Relaxed structures from a DFT study of the reaction SiH3CH3(g) → SiH3* + CH3* (dissociative adsorption) at two bonded surface atoms (bare Si and bare Si) on otherwise H-covered Si(110)

They can include metastable forms and reference structures, such as a clean host or a free molecule. Learned potentials proposed many of the starting structures, and made any amorphous part.

A slab (CH28Si61), relaxed in r2SCAN+rVV10 with the first 24 atoms held:
90
Lattice="11.5311 0 0 0 10.8716 0 0 0 27.5" pbc="T T F"
H 0 0.499 6
H 3.844 0.499 6
H 7.687 0.499 6
H 1.922 3.578 6
H 5.766 3.578 6
H 9.609 3.578 6
H 0 5.934 6
H 3.844 5.934 6
H 7.687 5.934 6
H 1.922 9.014 6
H 5.766 9.014 6
H 9.609 9.014 6
Si 0 1.359 7.217
Si 3.844 1.359 7.217
Si 7.687 1.359 7.217
Si 1.922 2.718 7.217
Si 5.766 2.718 7.217
Si 9.609 2.718 7.217
Si 0 6.795 7.217
Si 3.844 6.795 7.217
Si 7.687 6.795 7.217
Si 1.922 8.154 7.217
Si 5.766 8.154 7.217
Si 9.609 8.154 7.217
Si 0.001 -0.001 9.13
Si 3.842 0.004 9.138
Si 1.923 4.073 9.13
Si 5.764 4.082 9.125
Si 9.612 4.08 9.13
Si 0.006 5.437 9.132
Si 3.84 5.436 9.129
Si 7.688 5.436 9.131
Si 1.923 9.515 9.13
Si 5.761 9.514 9.13
Si 9.61 9.513 9.129
Si 7.685 10.867 9.123
Si 0.006 1.356 11.049
Si 7.687 1.359 11.036
Si 1.929 2.715 11.047
Si 5.755 2.706 11.034
Si 9.613 2.712 11.043
Si 3.837 6.802 11.042
Si 7.681 6.799 11.047
Si 9.612 8.146 11.042
Si 3.84 1.34 11.079
Si 0.008 6.797 11.053
Si 1.925 8.172 11.061
Si 5.757 8.159 11.052
Si 5.751 4.104 12.941
Si 7.691 10.839 12.93
Si 0.009 0.002 12.974
Si 1.917 4.053 12.977
Si 9.61 4.077 12.958
Si 0.007 5.428 12.966
Si 3.818 5.439 12.957
Si 7.692 5.433 12.964
Si 1.952 9.539 12.985
Si 5.745 9.519 12.973
Si 9.627 9.505 12.958
Si 3.864 0.066 13.068
Si 5.604 2.449 14.596
Si 7.673 1.352 14.825
Si 0.011 1.383 14.875
Si 1.99 2.658 14.864
Si 9.596 2.705 14.862
Si 0.007 6.799 14.873
Si 3.843 6.807 14.868
Si 7.693 6.805 14.868
Si 5.77 8.144 14.881
Si 9.618 8.143 14.87
Si 1.922 8.152 14.884
Si 3.787 1.14 15.205
H 5.818 3.667 15.905
H 7.627 0.475 16.034
H 11.516 0.501 16.084
H 1.903 3.571 16.051
H 9.552 3.568 16.085
H 0.003 5.932 16.092
H 3.843 5.919 16.077
H 7.708 5.927 16.082
H 1.916 8.999 16.115
H 5.777 8.999 16.107
H 9.609 9.015 16.085
Si 5.473 3.658 17.424
H 4.004 3.536 17.483
H 5.931 5.006 17.839
H 6.054 1.315 17.907
H 7.472 2.37 18.076
C 6.399 2.289 18.255
H 6.23 2.35 19.334

A slab (CH28Si61), relaxed in r2SCAN+rVV10 with the first 24 atoms held:
90
Lattice="11.5311 0 0 0 10.8716 0 0 0 27.5" pbc="T T F"
H 0 0.499 6
H 3.844 0.499 6
H 7.687 0.499 6
H 1.922 3.578 6
H 5.766 3.578 6
H 9.609 3.578 6
H 0 5.934 6
H 3.844 5.934 6
H 7.687 5.934 6
H 1.922 9.014 6
H 5.766 9.014 6
H 9.609 9.014 6
Si 0 1.359 7.217
Si 3.844 1.359 7.217
Si 7.687 1.359 7.217
Si 1.922 2.718 7.217
Si 5.766 2.718 7.217
Si 9.609 2.718 7.217
Si 0 6.795 7.217
Si 3.844 6.795 7.217
Si 7.687 6.795 7.217
Si 1.922 8.154 7.217
Si 5.766 8.154 7.217
Si 9.609 8.154 7.217
Si 3.843 0.003 9.136
Si 1.922 4.074 9.13
Si 5.766 4.082 9.127
Si 9.612 4.08 9.128
Si 0.005 5.437 9.132
Si 3.841 5.435 9.127
Si 7.688 5.436 9.131
Si 1.923 9.515 9.129
Si 5.762 9.514 9.13
Si 9.609 9.512 9.13
Si 0 10.87 9.129
Si 7.685 10.868 9.127
Si 0.005 1.356 11.049
Si 7.687 1.358 11.045
Si 1.927 2.715 11.048
Si 5.755 2.706 11.037
Si 9.612 2.712 11.04
Si 3.839 6.802 11.039
Si 9.611 8.148 11.047
Si 3.84 1.342 11.072
Si 0.008 6.798 11.053
Si 7.681 6.798 11.05
Si 1.926 8.17 11.057
Si 5.76 8.16 11.053
Si 5.75 4.099 12.95
Si 7.691 10.845 12.948
Si 0.01 0.001 12.973
Si 1.92 4.05 12.981
Si 9.614 4.076 12.952
Si 0.01 5.427 12.966
Si 3.818 5.438 12.95
Si 7.693 5.428 12.967
Si 1.952 9.54 12.977
Si 5.745 9.523 12.972
Si 9.626 9.506 12.965
Si 3.863 0.067 13.055
Si 5.597 2.444 14.609
Si 7.679 1.367 14.847
Si 0.02 1.381 14.874
Si 2.005 2.65 14.867
Si 9.613 2.711 14.857
Si 0.006 6.798 14.872
Si 3.835 6.809 14.856
Si 7.686 6.804 14.867
Si 5.763 8.145 14.878
Si 9.615 8.139 14.876
Si 1.918 8.157 14.877
Si 3.788 1.115 15.199
H 5.722 3.672 15.942
H 7.626 0.508 16.072
H 11.518 0.5 16.084
H 1.938 3.555 16.063
H 9.605 3.592 16.065
H 0.01 5.932 16.093
H 3.826 5.915 16.057
H 7.687 5.928 16.086
H 1.915 9 16.111
H 5.773 8.992 16.109
H 9.605 9.01 16.092
Si 6.115 3.522 17.44
H 7.592 3.572 17.445
H 5.614 2.19 17.837
H 5.646 5.888 17.973
H 4.229 4.87 18.284
C 5.316 4.922 18.356
H 5.596 4.854 19.41

A slab (CH28Si61), relaxed in r2SCAN+rVV10 with the first 24 atoms held:
90
Lattice="11.5311 0 0 0 10.8716 0 0 0 27.5" pbc="T T F"
H 0 0.499 6
H 3.844 0.499 6
H 7.687 0.499 6
H 1.922 3.578 6
H 5.766 3.578 6
H 9.609 3.578 6
H 0 5.934 6
H 3.844 5.934 6
H 7.687 5.934 6
H 1.922 9.014 6
H 5.766 9.014 6
H 9.609 9.014 6
Si 0 1.359 7.217
Si 3.844 1.359 7.217
Si 7.687 1.359 7.217
Si 1.922 2.718 7.217
Si 5.766 2.718 7.217
Si 9.609 2.718 7.217
Si 0 6.795 7.217
Si 3.844 6.795 7.217
Si 7.687 6.795 7.217
Si 1.922 8.154 7.217
Si 5.766 8.154 7.217
Si 9.609 8.154 7.217
Si 3.842 0.003 9.135
Si 11.53 -0.001 9.13
Si 1.925 4.072 9.13
Si 5.766 4.084 9.127
Si 9.614 4.079 9.13
Si 0.009 5.436 9.132
Si 3.839 5.436 9.13
Si 7.69 5.435 9.131
Si 1.921 9.516 9.131
Si 5.761 9.514 9.13
Si 9.608 9.513 9.128
Si 7.684 10.868 9.123
Si 0.006 1.356 11.05
Si 7.689 1.356 11.039
Si 1.927 2.715 11.049
Si 5.757 2.708 11.042
Si 9.613 2.713 11.044
Si 3.832 6.802 11.043
Si 9.613 8.14 11.037
Si 5.756 8.152 11.048
Si 3.843 1.344 11.074
Si 0.009 6.795 11.053
Si 7.68 6.794 11.05
Si 1.925 8.177 11.063
Si 7.713 10.818 12.918
Si 0.014 0.006 12.976
Si 3.896 0.053 13.048
Si 1.907 4.059 12.975
Si 5.737 4.119 12.968
Si 9.601 4.073 12.961
Si 3.804 5.45 12.964
Si 7.691 5.436 12.975
Si 11.528 5.431 12.97
Si 1.957 9.542 12.995
Si 5.768 9.502 12.972
Si 9.647 9.492 12.952
Si 5.555 2.332 14.447
Si 7.638 1.331 14.811
Si 11.511 1.385 14.88
Si 1.952 2.672 14.865
Si 9.557 2.699 14.862
Si 0.009 6.802 14.878
Si 3.844 6.808 14.882
Si 7.698 6.808 14.88
Si 5.773 8.142 14.889
Si 9.621 8.146 14.873
Si 1.926 8.157 14.894
Si 3.751 1.153 15.19
H 7.559 0.473 16.03
H 11.501 0.502 16.087
H 1.908 3.567 16.064
H 9.516 3.562 16.083
H 0.01 5.931 16.093
H 3.844 5.909 16.079
H 7.716 5.928 16.088
H 1.91 9.007 16.122
H 5.778 9.013 16.103
H 9.615 9.032 16.077
H 5.875 3.955 16.61
C 6.099 3.977 17.682
H 7.184 3.939 17.792
H 5.753 4.943 18.056
H 5.822 1.261 18.163
H 3.809 2.577 18.368
Si 5.275 2.57 18.6
H 5.523 2.72 20.057
